Relaxed structures from a DFT study of the reaction OH* + CF3COOH → O2CCF3* + H2O (surface group's replacement) on α-cristobalite SiO2(101) with 4.9 single silanols per nm²

They can include metastable forms and reference structures, such as a clean host or a free molecule. Learned potentials proposed many of the starting structures, and made any amorphous part.

A slab (C2F3H17O66Si32), relaxed in r2SCAN+rVV10 with the first 40 atoms held:
120
Lattice="12.8567 0 0 -2.0524 12.6918 0 0 0 25" pbc="T T F"
H 7.08 2.814 6
H 3.353 5.987 6
H -0.375 9.16 6
H 8.755 12.333 6
H 1.73 0.184 6.474
H 10.859 3.357 6.474
H 7.132 6.53 6.474
H 3.405 9.703 6.474
O 5.86 1.102 7.332
O 2.133 4.275 7.332
O 11.262 7.448 7.332
O 7.535 10.621 7.332
Si 6.589 2.542 7.355
Si 2.862 5.715 7.355
Si -0.866 8.888 7.355
Si 8.264 12.061 7.355
Si 2.254 0.295 7.843
O 9.267 0.518 7.774
Si 11.383 3.467 7.843
O 5.539 3.691 7.774
Si 7.656 6.64 7.843
O 1.812 6.864 7.774
Si 3.929 9.813 7.843
O 10.941 10.037 7.774
O 0 2.816 7.898
O 9.129 5.989 7.898
O 5.402 9.162 7.898
O 1.675 12.335 7.898
Si 5.232 0.017 8.345
O 2.383 1.84 8.29
Si 1.505 3.19 8.345
O 11.512 5.013 8.29
Si 10.634 6.363 8.345
O 7.785 8.186 8.29
Si 6.907 9.536 8.345
O 4.058 11.358 8.29
O 7.806 2.577 8.414
O 4.078 5.75 8.414
O 0.351 8.923 8.414
O 9.481 12.096 8.414
Si 5.381 4.894 8.85
Si 9.099 1.719 8.851
O 10.408 2.667 8.866
O 6.68 5.851 8.861
Si 1.65 8.062 8.85
O 2.949 9.022 8.865
Si 10.781 11.241 8.857
O -0.771 12.192 8.864
O 5.227 0.654 9.828
O 1.544 3.805 9.835
O 10.66 7.005 9.823
O 6.941 10.183 9.82
O 8.844 1.152 10.341
O 5.209 4.324 10.348
O 1.458 7.459 10.338
O 10.607 10.704 10.375
O 0.072 2.14 11.234
O 9.239 5.307 11.232
O 5.451 8.527 11.205
Si 4.583 0.449 11.289
Si 0.876 3.549 11.28
Si 10.002 6.736 11.267
Si 6.256 9.931 11.253
O 1.745 11.716 11.308
O 3.578 1.653 11.642
O -0.145 4.764 11.591
O 8.97 7.931 11.608
O 5.244 11.141 11.586
Si 9.361 1.327 11.864
Si 5.686 4.558 11.879
Si 1.934 7.664 11.871
Si 11.039 10.888 11.926
O 10.833 0.686 11.989
O 7.151 3.934 12.136
O 3.415 7.082 12.122
O 5.82 6.129 12.234
O 2.033 9.242 12.21
O -0.336 10.296 12.199
O 9.506 2.883 12.272
O 5.768 0.452 12.385
Si 12.337 1.133 12.361
O 2.007 3.557 12.432
Si 8.703 4.28 12.377
O 11.168 6.761 12.387
Si 4.958 7.485 12.351
O 7.41 9.923 12.386
Si 1.226 10.619 12.371
O -1.73 12.439 12.387
Si -0.377 5.879 12.743
Si 8.727 9.055 12.75
Si 5.01 12.251 12.743
O 8.349 0.533 12.849
Si 3.383 2.777 12.811
O 4.614 3.821 12.824
O 0.893 6.884 12.831
O 9.997 10.054 12.838
O 12.416 1.924 13.778
O 8.941 4.977 13.832
O 5.173 8.19 13.808
O 1.479 11.196 13.897
O 4.612 11.501 14.136
H 9.845 4.929 14.174
O -0.722 5.142 14.152
H 6.069 8.132 14.167
O 8.373 8.336 14.166
H 2.399 11.379 14.151
O 3.334 2.135 14.282
H -0.412 4.232 14.251
H 8.729 7.454 14.319
H 4.963 10.614 14.278
H 0.042 1.496 14.507
H 2.659 1.494 14.539
H 0.36 11.086 15.008
O 1.26 0.468 15.324
O -0.454 10.95 15.594
F 9.534 11.245 15.602
C -1.114 12.057 15.722
C 10.39 11.842 16.443
F 11.925 0.321 16.807
F 10.53 11.076 17.524

A slab (C2F3H17O66Si32), relaxed in r2SCAN+rVV10 with the first 40 atoms held:
120
Lattice="12.8567 0 0 -2.0524 12.6918 0 0 0 25" pbc="T T F"
H 7.08 2.814 6
H 3.353 5.987 6
H -0.375 9.16 6
H 8.755 12.333 6
H 1.73 0.184 6.474
H 10.859 3.357 6.474
H 7.132 6.53 6.474
H 3.405 9.703 6.474
O 5.86 1.102 7.332
O 2.133 4.275 7.332
O 11.262 7.448 7.332
O 7.535 10.621 7.332
Si 6.589 2.542 7.355
Si 2.862 5.715 7.355
Si -0.866 8.888 7.355
Si 8.264 12.061 7.355
Si 2.254 0.295 7.843
O 9.267 0.518 7.774
Si 11.383 3.467 7.843
O 5.539 3.691 7.774
Si 7.656 6.64 7.843
O 1.812 6.864 7.774
Si 3.929 9.813 7.843
O 10.941 10.037 7.774
O 0 2.816 7.898
O 9.129 5.989 7.898
O 5.402 9.162 7.898
O 1.675 12.335 7.898
Si 5.232 0.017 8.345
O 2.383 1.84 8.29
Si 1.505 3.19 8.345
O 11.512 5.013 8.29
Si 10.634 6.363 8.345
O 7.785 8.186 8.29
Si 6.907 9.536 8.345
O 4.058 11.358 8.29
O 7.806 2.577 8.414
O 4.078 5.75 8.414
O 0.351 8.923 8.414
O 9.481 12.096 8.414
Si 9.108 1.72 8.852
O 10.408 2.677 8.864
Si 5.378 4.894 8.857
O 6.681 5.847 8.863
Si 1.649 8.065 8.855
O 2.953 9.02 8.863
Si 10.776 11.236 8.852
O -0.774 12.188 8.865
O 5.226 0.623 9.85
O 1.522 3.845 9.813
O 10.661 7.007 9.821
O 6.959 10.181 9.817
O 10.535 10.658 10.339
O 8.932 1.152 10.356
O 5.194 4.345 10.369
O 1.457 7.494 10.354
O 0.126 2.138 11.234
O 9.217 5.327 11.226
O 5.478 8.496 11.185
Si 6.274 9.905 11.239
Si 4.592 0.401 11.32
Si 0.865 3.581 11.256
Si 9.992 6.75 11.26
O 1.733 11.693 11.347
O -0.183 4.763 11.597
O 8.961 7.945 11.597
O 5.245 11.112 11.555
O 3.622 1.632 11.698
Si 9.424 1.361 11.886
Si 5.67 4.555 11.906
Si 1.922 7.698 11.893
Si 11.043 10.834 11.866
O -0.355 10.172 12.024
O 10.897 0.764 12.136
O 7.142 3.944 12.147
O 3.406 7.104 12.124
O 9.508 2.921 12.285
O 5.787 6.121 12.299
O 2.027 9.256 12.295
O -1.663 12.394 12.254
O 5.784 0.371 12.428
Si 12.456 1.104 12.377
O 2.041 3.645 12.356
Si 8.692 4.309 12.38
O 11.149 6.769 12.389
Si 4.946 7.496 12.353
O 7.409 9.925 12.387
Si 1.149 10.612 12.414
Si -0.393 5.892 12.743
Si 8.731 9.062 12.749
Si 5.079 12.225 12.709
O 8.374 0.551 12.822
Si 3.343 2.796 12.799
O 0.887 6.876 12.827
O 9.995 10.064 12.833
O 4.63 3.778 12.867
O -0.159 1.788 13.833
O 8.925 5.013 13.832
O 5.164 8.268 13.783
O 1.147 11.197 13.914
H 4.925 10.449 14.094
O 4.937 11.419 14.142
H 0.751 1.763 14.168
O 2.909 2.196 14.234
H 9.831 4.97 14.172
O -0.753 5.176 14.161
H 6.057 8.199 14.151
O 8.37 8.335 14.16
H -0.357 4.316 14.34
H 8.716 7.447 14.304
H 1.85 11.748 14.278
H 3.507 1.625 14.747
O 4.672 0.462 15.393
H 4.731 12.103 15.551
C 5.51 0.614 16.261
O 4.591 12.684 16.367
F 4.175 2.307 17.227
C 5.305 1.63 17.407
F 6.321 2.496 17.451
F 5.24 0.99 18.579

A slab (C2F3H17O66Si32), relaxed in r2SCAN+rVV10 with the first 40 atoms held:
120
Lattice="12.8567 0 0 -2.0524 12.6918 0 0 0 25" pbc="T T F"
H 7.08 2.814 6
H 3.353 5.987 6
H -0.375 9.16 6
H 8.755 12.333 6
H 1.73 0.184 6.474
H 10.859 3.357 6.474
H 7.132 6.53 6.474
H 3.405 9.703 6.474
O 5.86 1.102 7.332
O 2.133 4.275 7.332
O 11.262 7.448 7.332
O 7.535 10.621 7.332
Si 6.589 2.542 7.355
Si 2.862 5.715 7.355
Si -0.866 8.888 7.355
Si 8.264 12.061 7.355
Si 2.254 0.295 7.843
O 9.267 0.518 7.774
Si 11.383 3.467 7.843
O 5.539 3.691 7.774
Si 7.656 6.64 7.843
O 1.812 6.864 7.774
Si 3.929 9.813 7.843
O 10.941 10.037 7.774
O 0 2.816 7.898
O 9.129 5.989 7.898
O 5.402 9.162 7.898
O 1.675 12.335 7.898
Si 5.232 0.017 8.345
O 2.383 1.84 8.29
Si 1.505 3.19 8.345
O 11.512 5.013 8.29
Si 10.634 6.363 8.345
O 7.785 8.186 8.29
Si 6.907 9.536 8.345
O 4.058 11.358 8.29
O 7.806 2.577 8.414
O 4.078 5.75 8.414
O 0.351 8.923 8.414
O 9.481 12.096 8.414
Si 10.771 11.238 8.846
Si 9.108 1.72 8.851
O 10.409 2.677 8.862
Si 5.378 4.892 8.857
O 6.681 5.846 8.863
Si 1.65 8.067 8.859
O 2.954 9.021 8.864
O -0.772 12.182 8.868
O 5.272 0.616 9.843
O 1.535 3.812 9.833
O 10.67 7.006 9.821
O 6.934 10.173 9.823
O 8.933 1.148 10.349
O 10.483 10.677 10.332
O 5.187 4.328 10.36
O 1.458 7.538 10.376
O 0.13 2.087 11.233
O 9.231 5.302 11.202
O 5.502 8.481 11.228
Si 4.628 0.365 11.297
Si 0.886 3.521 11.277
Si 10.004 6.724 11.257
Si 6.278 9.904 11.267
O 1.752 11.654 11.276
O 3.616 1.578 11.623
O -0.148 4.709 11.632
O 8.971 7.912 11.607
O 5.257 11.102 11.616
Si 11.021 10.812 11.846
Si 9.418 1.349 11.882
Si 5.675 4.518 11.896
Si 1.921 7.694 11.923
O -0.364 10.155 11.903
O 10.889 0.723 12.117
O 7.155 3.918 12.112
O 3.408 7.119 12.134
O 9.539 2.911 12.273
O 5.767 6.078 12.303
Si 1.122 10.6 12.328
O -1.657 12.359 12.299
O 5.77 0.342 12.438
Si 12.438 1.068 12.377
O 2.043 3.526 12.406
Si 8.702 4.287 12.359
O 11.168 6.729 12.379
Si 4.958 7.472 12.383
O 1.986 9.247 12.403
O 7.444 9.916 12.385
O 8.359 0.577 12.818
Si 3.383 2.697 12.777
O 4.645 3.706 12.845
Si -0.382 5.854 12.757
O 0.894 6.844 12.838
Si 8.742 9.03 12.758
O 10.025 10.016 12.837
Si 5.08 12.221 12.781
O -0.202 1.763 13.835
O 8.916 5.009 13.806
O 5.16 8.195 13.829
O 1.12 11.294 13.821
H 0.809 12.209 13.862
H 0.693 1.739 14.196
O 3.041 1.958 14.18
H 9.805 4.94 14.181
O -0.748 5.157 14.181
H 6.052 8.168 14.203
O 8.39 8.305 14.168
O 4.97 11.51 14.23
H 8.702 7.401 14.295
H 4.903 10.549 14.265
H -0.381 4.284 14.358
H 3.747 1.559 14.726
H 2.018 11.091 15.219
O 4.877 0.593 15.658
O 2.678 11.05 15.96
C 3.19 12.24 16.144
F 7.244 0.514 16.951
F 5.003 11.06 17.175
C 4.337 12.214 17.177
F 3.804 12.385 18.402

A slab (C2F3H17O66Si32), relaxed in r2SCAN+rVV10 with the first 40 atoms held:
120
Lattice="12.8567 0 0 -2.0524 12.6918 0 0 0 25" pbc="T T F"
H 7.08 2.814 6
H 3.353 5.987 6
H -0.375 9.16 6
H 8.755 12.333 6
H 1.73 0.184 6.474
H 10.859 3.357 6.474
H 7.132 6.53 6.474
H 3.405 9.703 6.474
O 5.86 1.102 7.332
O 2.133 4.275 7.332
O 11.262 7.448 7.332
O 7.535 10.621 7.332
Si 6.589 2.542 7.355
Si 2.862 5.715 7.355
Si -0.866 8.888 7.355
Si 8.264 12.061 7.355
Si 2.254 0.294 7.843
O 9.266 0.518 7.774
Si 11.383 3.467 7.843
O 5.539 3.691 7.774
Si 7.656 6.64 7.843
O 1.812 6.864 7.774
Si 3.929 9.813 7.843
O 10.942 10.037 7.774
O 0 2.816 7.898
O 9.129 5.989 7.898
O 5.402 9.162 7.898
O 1.675 12.335 7.898
Si 5.232 0.017 8.345
O 2.383 1.84 8.29
Si 1.505 3.19 8.345
O 11.512 5.013 8.29
Si 10.634 6.363 8.345
O 7.785 8.186 8.29
Si 6.907 9.536 8.345
O 4.058 11.358 8.29
O 7.806 2.577 8.414
O 4.078 5.75 8.414
O 0.351 8.923 8.414
O 9.48 12.096 8.414
Si 9.099 1.718 8.851
O 10.408 2.667 8.866
Si 5.38 4.893 8.852
O 6.68 5.851 8.862
Si 1.65 8.062 8.851
O 2.95 9.022 8.865
Si 10.781 11.241 8.856
O -0.771 12.192 8.865
O 5.23 0.663 9.823
O 1.549 3.815 9.83
O 10.655 7.001 9.826
O 6.938 10.183 9.82
O 8.847 1.144 10.339
O 5.207 4.321 10.35
O 1.458 7.461 10.338
O 10.607 10.701 10.374
O 0.065 2.153 11.213
O 5.469 8.521 11.219
Si 4.589 0.45 11.284
Si 0.876 3.558 11.271
O 9.228 5.322 11.252
Si 10.004 6.744 11.276
Si 6.263 9.932 11.258
O 1.766 11.709 11.295
O 3.57 1.641 11.643
O -0.142 4.775 11.583
O 8.989 7.952 11.623
O 5.244 11.137 11.594
Si 9.37 1.325 11.86
Si 5.684 4.544 11.883
Si 1.94 7.663 11.87
Si 11.053 10.9 11.918
O 10.842 0.685 11.989
O 7.15 3.923 12.137
O 3.421 7.08 12.115
O 5.818 6.115 12.243
O 2.042 9.24 12.212
O -0.323 10.306 12.187
Si 12.346 1.144 12.345
O 9.513 2.883 12.256
O 5.776 0.462 12.377
O 2.008 3.561 12.421
Si 8.702 4.275 12.383
O 11.174 6.764 12.394
Si 4.964 7.477 12.358
O 7.422 9.941 12.386
Si 1.241 10.622 12.363
O -1.712 12.454 12.364
Si -0.37 5.881 12.744
Si 5.014 12.258 12.742
O 8.358 0.532 12.848
Si 3.373 2.767 12.808
O 4.615 3.799 12.827
O 0.899 6.886 12.832
Si 8.741 9.082 12.758
O 10.013 10.082 12.85
O 12.458 1.948 13.752
O 8.938 4.944 13.849
O 5.171 8.175 13.817
O 1.495 11.21 13.884
O -0.707 5.134 14.149
H 2.415 11.39 14.142
O 4.604 11.521 14.14
H -0.395 4.224 14.238
H 9.843 4.898 14.187
H 6.065 8.114 14.183
O 8.379 8.383 14.182
O 3.299 2.122 14.279
H 4.971 10.645 14.304
H 8.803 7.546 14.397
H -0.016 1.461 14.502
H 2.614 1.488 14.524
H 0.344 11.041 14.963
F 9.309 12.101 15.219
O 1.146 0.358 15.327
O -0.52 10.834 15.445
C -1.235 11.906 15.579
C 10.196 11.626 16.109
F 9.955 10.336 16.302
F 10.014 12.277 17.263

A slab (C2F3H15O65Si32), relaxed in r2SCAN+rVV10 with the first 40 atoms held:
117
Lattice="12.8567 0 0 -2.0524 12.6918 0 0 0 25" pbc="T T F"
H 7.08 2.814 6
H 3.353 5.987 6
H -0.375 9.16 6
H 8.755 12.333 6
H 1.73 0.184 6.474
H 10.859 3.357 6.474
H 7.132 6.53 6.474
H 3.405 9.703 6.474
O 5.86 1.102 7.332
O 2.133 4.275 7.332
O 11.262 7.448 7.332
O 7.535 10.621 7.332
Si 6.589 2.542 7.355
Si 2.862 5.715 7.355
Si -0.866 8.888 7.355
Si 8.264 12.061 7.355
Si 2.254 0.295 7.843
O 9.267 0.518 7.774
Si 11.383 3.467 7.843
O 5.539 3.691 7.774
Si 7.656 6.64 7.843
O 1.812 6.864 7.774
Si 3.929 9.813 7.843
O 10.941 10.037 7.774
O 0 2.816 7.898
O 9.129 5.989 7.898
O 5.402 9.162 7.898
O 1.675 12.335 7.898
Si 5.232 0.017 8.345
O 2.383 1.84 8.29
Si 1.505 3.19 8.345
O 11.512 5.013 8.29
Si 10.634 6.363 8.345
O 7.785 8.186 8.29
Si 6.907 9.536 8.345
O 4.058 11.358 8.29
O 7.806 2.577 8.414
O 4.078 5.75 8.414
O 0.351 8.923 8.414
O 9.481 12.096 8.414
Si 9.11 1.724 8.841
Si 10.773 11.236 8.849
O 10.408 2.68 8.863
Si 5.377 4.891 8.856
O 6.679 5.846 8.863
Si 1.65 8.066 8.859
O 2.954 9.019 8.863
O -0.774 12.186 8.865
O 5.294 0.617 9.848
O 1.528 3.823 9.826
O 10.674 7.007 9.819
O 6.906 10.161 9.836
O 8.939 1.146 10.337
O 10.498 10.669 10.333
O 5.183 4.308 10.352
O 1.459 7.52 10.37
O 0.101 2.129 11.238
O 9.179 5.347 11.196
Si 9.988 6.75 11.249
O 1.739 11.619 11.173
Si 4.587 0.33 11.269
Si 0.875 3.553 11.273
O 5.491 8.474 11.276
Si 6.277 9.887 11.293
O 3.586 1.549 11.597
O -0.149 4.75 11.625
O 8.976 7.96 11.577
O 5.258 11.092 11.673
Si 9.425 1.393 11.858
Si 5.655 4.491 11.894
Si 1.914 7.707 11.917
O -0.364 10.183 11.95
Si 11.026 10.835 11.853
O 10.873 0.751 12.139
O 7.142 3.902 12.117
O 9.547 2.955 12.229
O 3.389 7.102 12.151
Si 8.682 4.314 12.346
O 5.744 6.05 12.295
Si 1.137 10.628 12.321
O -1.675 12.392 12.26
Si 12.431 1.094 12.378
O 2.049 3.557 12.385
O 11.136 6.738 12.385
Si 4.939 7.444 12.413
O 2.003 9.264 12.35
O 7.442 9.922 12.408
O 5.703 0.282 12.462
Si 3.353 2.669 12.748
Si 5.075 12.279 12.738
O 8.32 0.654 12.779
O 4.63 3.66 12.833
Si -0.397 5.885 12.756
O 0.867 6.887 12.84
Si 8.756 9.047 12.76
O 10.019 10.053 12.845
O 1.177 11.437 13.727
O -0.198 1.776 13.839
O 8.905 5.012 13.803
O 5.146 8.113 13.877
O 3.012 1.915 14.148
H 3.211 0.969 14.183
H 0.702 1.726 14.191
H 9.803 4.954 14.159
O -0.761 5.178 14.176
H 6.05 8.147 14.219
O 8.433 8.286 14.156
H 8.742 7.378 14.257
H 1.914 11.189 14.319
O 5.181 11.635 14.27
H -0.367 4.32 14.364
O 3.315 10.703 15.147
C 4.498 10.907 15.12
F 6.568 9.894 15.746
C 5.42 10.37 16.239
F 4.819 9.411 16.928
F 5.712 11.382 17.071

A slab (C2F3H15O65Si32), relaxed in r2SCAN+rVV10 with the first 40 atoms held:
117
Lattice="12.8567 0 0 -2.0524 12.6918 0 0 0 25" pbc="T T F"
H 7.08 2.814 6
H 3.353 5.987 6
H -0.375 9.16 6
H 8.755 12.333 6
H 1.73 0.184 6.474
H 10.859 3.357 6.474
H 7.132 6.53 6.474
H 3.405 9.703 6.474
O 5.86 1.102 7.332
O 2.133 4.275 7.332
O 11.262 7.448 7.332
O 7.535 10.621 7.332
Si 6.589 2.542 7.355
Si 2.862 5.715 7.355
Si -0.866 8.888 7.355
Si 8.264 12.061 7.355
Si 2.254 0.295 7.843
O 9.267 0.518 7.774
Si 11.383 3.467 7.843
O 5.539 3.691 7.774
Si 7.656 6.64 7.843
O 1.812 6.864 7.774
Si 3.929 9.813 7.843
O 10.941 10.037 7.774
O 0 2.816 7.898
O 9.129 5.989 7.898
O 5.402 9.162 7.898
O 1.675 12.335 7.898
Si 5.232 0.017 8.345
O 2.383 1.84 8.29
Si 1.505 3.19 8.345
O 11.512 5.013 8.29
Si 10.634 6.363 8.345
O 7.785 8.186 8.29
Si 6.907 9.536 8.345
O 4.058 11.358 8.29
O 7.806 2.577 8.414
O 4.078 5.75 8.414
O 0.351 8.923 8.414
O 9.481 12.096 8.414
Si 10.776 11.238 8.848
Si 9.108 1.719 8.855
O 10.408 2.677 8.863
Si 5.378 4.892 8.854
O 6.68 5.848 8.863
Si 1.651 8.064 8.853
O 2.95 9.025 8.864
O -0.772 12.187 8.866
O 5.228 0.633 9.841
O 1.521 3.846 9.814
O 10.661 7.01 9.82
O 6.938 10.182 9.819
O 10.543 10.662 10.338
O 8.937 1.151 10.357
O 5.191 4.317 10.353
O 1.474 7.491 10.355
O 0.115 2.162 11.246
O 9.204 5.346 11.228
O 5.447 8.541 11.222
Si 4.599 0.445 11.313
Si 0.862 3.6 11.26
Si 9.985 6.764 11.259
Si 6.252 9.947 11.254
O 1.733 11.728 11.35
O -0.178 4.791 11.593
O 8.963 7.97 11.587
O 5.252 11.171 11.573
O 3.6 1.662 11.655
Si 9.414 1.367 11.894
Si 5.671 4.548 11.885
Si 1.937 7.69 11.895
Si 11.025 10.86 11.868
O -0.361 10.209 12.049
O 10.891 0.772 12.148
O 7.141 3.933 12.131
O 5.8 6.121 12.228
O 3.414 7.113 12.164
O 9.518 2.934 12.266
O 2.029 9.267 12.266
Si 1.16 10.606 12.346
O -1.665 12.416 12.254
O 5.773 0.438 12.421
Si 12.445 1.126 12.386
O 2.033 3.667 12.366
Si 8.686 4.311 12.373
O 11.144 6.788 12.388
Si 4.967 7.494 12.371
O 7.406 9.95 12.388
Si -0.399 5.914 12.743
Si 8.722 9.081 12.743
O 8.365 0.578 12.836
Si 3.34 2.807 12.784
O 0.88 6.904 12.83
O 9.992 10.081 12.836
Si 5.048 12.263 12.758
O 4.622 3.793 12.853
O -0.157 1.796 13.846
O 8.91 5.011 13.829
O 5.228 8.177 13.825
O 1.2 11.244 13.87
H 0.763 1.807 14.152
O 2.921 2.158 14.202
H 9.805 4.944 14.189
O -0.754 5.203 14.162
H 6.131 8.116 14.166
O 8.372 8.346 14.153
O 4.768 11.506 14.163
H 8.741 7.469 14.306
H 5.073 10.596 14.257
H -0.332 4.362 14.367
H 3.438 1.434 14.605
F 2.831 9.372 15.041
C 1.886 11.564 14.951
O 2.059 12.682 15.346
C 2.311 10.342 15.797
F 1.211 9.856 16.399
F 3.189 10.683 16.725

A slab (C2F3H15O65Si32), relaxed in r2SCAN+rVV10 with the first 40 atoms held:
117
Lattice="12.8567 0 0 -2.0524 12.6918 0 0 0 25" pbc="T T F"
H 7.08 2.814 6
H 3.353 5.987 6
H -0.375 9.16 6
H 8.755 12.333 6
H 1.73 0.184 6.474
H 10.859 3.357 6.474
H 7.132 6.53 6.474
H 3.405 9.703 6.474
O 5.86 1.102 7.332
O 2.133 4.275 7.332
O 11.262 7.448 7.332
O 7.535 10.621 7.332
Si 6.589 2.542 7.355
Si 2.862 5.715 7.355
Si -0.866 8.888 7.355
Si 8.264 12.061 7.355
Si 2.254 0.294 7.843
O 9.266 0.518 7.774
Si 11.383 3.467 7.843
O 5.539 3.691 7.774
Si 7.656 6.64 7.843
O 1.812 6.864 7.774
Si 3.929 9.813 7.843
O 10.942 10.037 7.774
O 0 2.816 7.898
O 9.129 5.989 7.898
O 5.402 9.162 7.898
O 1.675 12.335 7.898
Si 5.232 0.017 8.345
O 2.383 1.84 8.29
Si 1.505 3.19 8.345
O 11.512 5.013 8.29
Si 10.634 6.363 8.345
O 7.785 8.186 8.29
Si 6.907 9.536 8.345
O 4.058 11.358 8.29
O 7.806 2.577 8.414
O 4.078 5.75 8.414
O 0.351 8.923 8.414
O 9.48 12.096 8.414
Si 10.776 11.236 8.85
Si 9.108 1.721 8.85
O 10.409 2.676 8.864
Si 5.379 4.892 8.852
O 6.679 5.85 8.862
Si 1.649 8.064 8.852
O 2.951 9.022 8.865
O -0.774 12.188 8.866
O 5.232 0.648 9.827
O 1.545 3.822 9.83
O 10.677 7.02 9.814
O 6.899 10.177 9.831
O 5.209 4.304 10.345
O 1.452 7.478 10.344
O 10.544 10.653 10.336
O 8.943 1.152 10.356
O 9.23 5.344 11.204
Si 4.593 0.431 11.288
O 0.151 2.129 11.257
Si 0.904 3.562 11.285
Si 10.015 6.759 11.255
O 5.489 8.54 11.313
Si 6.293 9.939 11.307
O 1.774 11.7 11.329
O 3.594 1.642 11.639
O -0.137 4.752 11.623
O 8.993 7.955 11.604
O 5.297 11.156 11.703
Si 9.473 1.388 11.87
Si 5.713 4.531 11.869
Si 1.958 7.661 11.872
Si 11.087 10.821 11.851
O -0.301 10.167 11.978
O 10.927 0.744 12.114
O 7.186 3.91 12.102
O 3.429 7.037 12.067
O 9.592 2.951 12.237
O 5.837 6.099 12.22
O -1.618 12.378 12.248
Si 8.725 4.31 12.35
O 2.074 9.224 12.268
O 5.806 0.484 12.357
Si 12.483 1.077 12.38
O 2.055 3.6 12.422
O 11.178 6.761 12.378
Si 4.957 7.444 12.392
O 7.487 9.962 12.392
Si 1.212 10.585 12.359
Si -0.365 5.894 12.75
Si 5.084 12.37 12.732
O 8.414 0.64 12.846
Si 3.397 2.773 12.792
O 4.671 3.765 12.835
O 0.916 6.877 12.832
Si 8.783 9.069 12.763
O 10.072 10.045 12.843
O 8.94 5.004 13.809
O 1.353 11.252 13.833
O -0.156 1.723 13.857
O 5.06 8.033 13.895
H 0.733 1.648 14.227
O 3.102 2.102 14.236
H 9.837 4.951 14.166
O -0.737 5.21 14.18
O 8.445 8.35 14.178
O 4.84 11.684 14.238
H 8.727 7.435 14.294
H 5.935 8.2 14.261
H -0.273 4.406 14.431
H 1.313 10.671 14.596
H 3.802 1.581 14.651
C 4.053 12.135 15.202
O 5.542 0.499 15.261
F 3.116 10.07 15.879
C 3.915 11.067 16.313
F 5.095 10.539 16.637
F 3.365 11.592 17.401

A slab (C2F3H15O65Si32), relaxed in r2SCAN+rVV10 with the first 40 atoms held:
117
Lattice="12.8567 0 0 -2.0524 12.6918 0 0 0 25" pbc="T T F"
H 7.08 2.814 6
H 3.353 5.987 6
H -0.375 9.16 6
H 8.755 12.333 6
H 1.73 0.184 6.474
H 10.859 3.357 6.474
H 7.132 6.53 6.474
H 3.405 9.703 6.474
O 5.86 1.102 7.332
O 2.133 4.275 7.332
O 11.262 7.448 7.332
O 7.535 10.621 7.332
Si 6.589 2.542 7.355
Si 2.862 5.715 7.355
Si -0.866 8.888 7.355
Si 8.264 12.061 7.355
Si 2.254 0.295 7.843
O 9.267 0.518 7.774
Si 11.383 3.467 7.843
O 5.539 3.691 7.774
Si 7.656 6.64 7.843
O 1.812 6.864 7.774
Si 3.929 9.813 7.843
O 10.941 10.037 7.774
O 0 2.816 7.898
O 9.129 5.989 7.898
O 5.402 9.162 7.898
O 1.675 12.335 7.898
Si 5.232 0.017 8.345
O 2.383 1.84 8.29
Si 1.505 3.19 8.345
O 11.512 5.013 8.29
Si 10.634 6.363 8.345
O 7.785 8.186 8.29
Si 6.907 9.536 8.345
O 4.058 11.358 8.29
O 7.806 2.577 8.414
O 4.078 5.75 8.414
O 0.351 8.923 8.414
O 9.481 12.096 8.414
Si 9.11 1.723 8.844
Si 10.774 11.235 8.849
O 10.409 2.678 8.864
Si 5.379 4.893 8.852
O 6.68 5.849 8.862
Si 1.648 8.064 8.856
O 2.952 9.02 8.863
O -0.773 12.185 8.866
O 5.249 0.622 9.845
O 1.545 3.823 9.828
O 10.677 7.019 9.814
O 6.909 10.171 9.832
O 8.942 1.146 10.344
O 5.209 4.307 10.348
O 10.507 10.653 10.328
O 1.452 7.489 10.351
O 0.166 2.111 11.246
O 9.231 5.34 11.198
Si 4.609 0.382 11.305
Si 0.908 3.549 11.281
Si 10.018 6.753 11.255
O 5.507 8.512 11.303
Si 6.304 9.914 11.303
O 1.808 11.649 11.342
O -0.137 4.729 11.632
O 8.994 7.945 11.61
O 3.611 1.594 11.664
O 5.299 11.13 11.691
Si 11.077 10.804 11.834
Si 9.486 1.385 11.85
Si 5.717 4.519 11.874
Si 1.953 7.664 11.885
O -0.318 10.133 11.894
O 10.934 0.733 12.088
O 7.192 3.901 12.1
O 3.428 7.041 12.067
O 9.604 2.946 12.221
O -1.613 12.36 12.235
Si 8.734 4.302 12.343
O 5.826 6.081 12.25
O 2.061 9.22 12.304
O 5.801 0.419 12.417
Si 12.491 1.058 12.365
O 2.071 3.582 12.406
O 11.181 6.746 12.377
Si 4.955 7.437 12.396
O 7.487 9.948 12.398
Si 1.161 10.563 12.372
Si 5.118 12.338 12.725
O 8.419 0.641 12.819
Si 3.402 2.748 12.788
O 4.686 3.726 12.835
Si -0.365 5.878 12.754
O 0.919 6.853 12.832
Si 8.787 9.059 12.77
O 10.072 10.037 12.842
O -0.161 1.711 13.84
O 8.95 4.985 13.806
O 5.051 8.055 13.886
O 1.035 11.166 13.859
H 0.71 1.596 14.241
O 3.085 2.099 14.242
H 9.851 4.943 14.156
O -0.746 5.192 14.181
O 8.445 8.345 14.186
H 8.757 7.444 14.325
H 5.921 8.217 14.268
H 1.774 11.582 14.319
O 5.05 11.665 14.26
H -0.294 4.378 14.424
H 3.749 1.543 14.661
C 4.225 11.826 15.265
O 3.15 12.374 15.259
F 5.264 9.98 16.344
C 4.822 11.221 16.559
F 5.855 11.979 16.954
F 3.917 11.195 17.528
